Relaxed surfaces of LaAsSr4Se4 (I4/m)

Miller indices refer to the conventional cell with roughly a = 9.8 Å, c = 6.2 Å. A slab's termination, or an adsorbate's site, needn't be the most stable one. Unless it was free, the lattice is the bulk crystal's, which may come from another functional.

A (310) slab (4 As, 4 La, 16 Se and 16 Sr atoms), relaxed in r2SCAN+rVV10:
40
Lattice="6.2041 0 0 3.1021 15.6114 0 0 0 25.1134" pbc="T T F"
Se 6.204 0.068 7.837
As 3.102 3.129 7.834
Se 3.102 9.346 7.802
Sr 3.102 0.054 7.917
Sr 3.102 6.212 7.94
Se 6.204 6.197 7.889
Sr 6.204 9.344 7.915
Se 6.204 12.492 7.92
La 6.204 3.124 7.965
Sr 3.102 12.49 7.961
Sr 3.102 3.115 10.94
Se 6.204 3.099 10.941
Sr 6.204 6.267 11.029
Sr 3.102 9.405 10.952
Se 6.204 9.419 10.981
As 3.102 12.494 11.005
La 6.204 12.491 10.983
Sr 3.102 15.567 10.986
Se 6.204 15.563 11.035
Se 3.102 6.268 11.059
Se 3.102 3.17 14.078
Sr 6.204 3.167 14.127
La 3.102 6.242 14.13
As 6.204 6.24 14.109
Se 3.102 9.314 14.133
Sr 3.102 12.467 14.084
Se 6.204 12.466 14.054
Sr 3.102 0.008 14.174
Se 6.204 0.024 14.172
Sr 6.204 9.329 14.162
La 0 -0.001 17.149
Sr 3.102 3.068 17.196
Se 3.102 6.241 17.193
Sr 6.204 6.244 17.152
Sr 3.102 9.39 17.199
Se 3.102 12.537 17.224
Sr 6.204 12.522 17.173
Se 6.204 3.054 17.277
Se 6.204 9.388 17.312
As 6.204 15.605 17.28

A (001) slab (4 As, 4 La, 16 Se and 16 Sr atoms), relaxed in r2SCAN+rVV10:
40
Lattice="9.8735 0 0 0 9.8735 0 0 0 24.9462" pbc="T T F"
Se 6.984 0.935 7.77
Sr 3.981 2.019 7.839
Se 0.935 2.89 7.77
Sr 7.854 3.981 7.839
Sr 2.019 5.893 7.839
Se 8.938 6.984 7.77
Sr 5.893 7.854 7.839
Se 2.89 8.938 7.77
As 4.937 4.937 7.915
La 0 0 8.039
As 0 0 10.933
Sr 6.925 0.971 10.906
Se 3.98 2.007 10.924
Sr 0.971 2.948 10.906
Se 7.867 3.98 10.924
La 4.937 4.937 10.871
Se 2.007 5.893 10.924
Sr 8.902 6.925 10.906
Se 5.893 7.867 10.924
Sr 2.948 8.902 10.906
Se 6.943 0.956 14.022
Sr 3.965 1.988 14.04
Se 0.956 2.93 14.022
Sr 7.885 3.965 14.04
As 4.937 4.937 14.013
Sr 1.988 5.908 14.04
Se 8.917 6.943 14.022
Sr 5.908 7.885 14.04
Se 2.93 8.917 14.022
La 0 0 14.075
La 4.937 4.937 16.907
As 0 0 17.031
Sr 6.956 0.956 17.107
Sr 0.956 2.918 17.107
Sr 8.918 6.956 17.107
Sr 2.918 8.918 17.107
Se 4.002 2.047 17.176
Se 7.827 4.002 17.176
Se 2.047 5.872 17.176
Se 5.872 7.827 17.176

A (110) slab (2 As, 2 La, 8 Se and 8 Sr atoms), relaxed in r2SCAN+rVV10:
20
Lattice="6.2041 0 0 3.1021 6.9816 0 0 0 28.1224" pbc="T T F"
Se 3.102 1.492 7.832
Sr 6.204 1.575 7.944
Se 6.204 4.25 9.231
Sr 3.102 4.152 9.315
La 3.102 0.004 10.457
As 6.204 0.006 10.503
Se 3.102 2.716 12.013
Sr 6.204 2.747 12.003
Sr 3.102 5.615 13.304
Se 6.204 5.61 13.28
Sr 3.102 1.366 14.819
Se 6.204 1.372 14.842
Sr 6.204 4.235 16.119
Se 3.102 4.265 16.109
As 6.204 6.976 17.62
La 3.102 6.977 17.666
Sr 3.102 2.83 18.807
Se 6.204 2.731 18.891
Sr 6.204 5.406 20.179
Se 3.102 5.489 20.29

A (100) slab (3 As, 3 La, 12 Se and 12 Sr atoms), relaxed in r2SCAN+rVV10 with the first 10 atoms held:
30
Lattice="6.2041 0 0 0 9.8735 0 0 0 29.4032" pbc="T T F"
Se 0 2.919 12.771
Sr 3.102 2.928 12.757
La 0 0 13.718
As 3.102 0 13.718
Sr 3.102 6.945 14.679
Se 0 6.954 14.665
Sr 0 3.976 15.726
Se 3.102 3.99 15.735
Se 0 0.947 16.637
Sr 3.102 0.961 16.646
Se 3.102 7.734 7.831
Sr 0 7.692 7.908
As 0 4.887 8.776
La 3.102 4.955 8.893
Se 3.102 2.055 9.743
Sr 0 2.078 9.825
Se 0 8.951 10.744
Sr 3.102 8.965 10.693
Sr 0 5.907 11.71
Se 3.102 5.906 11.714
Se 3.102 7.834 17.687
Sr 0 7.854 17.687
As 0 4.911 18.721
La 3.102 4.899 18.773
Sr 0 1.944 19.516
Se 3.102 1.982 19.599
Sr 3.102 8.925 20.541
Se 0 9.002 20.652
Sr 0 6.145 21.475
Se 3.102 6.048 21.562
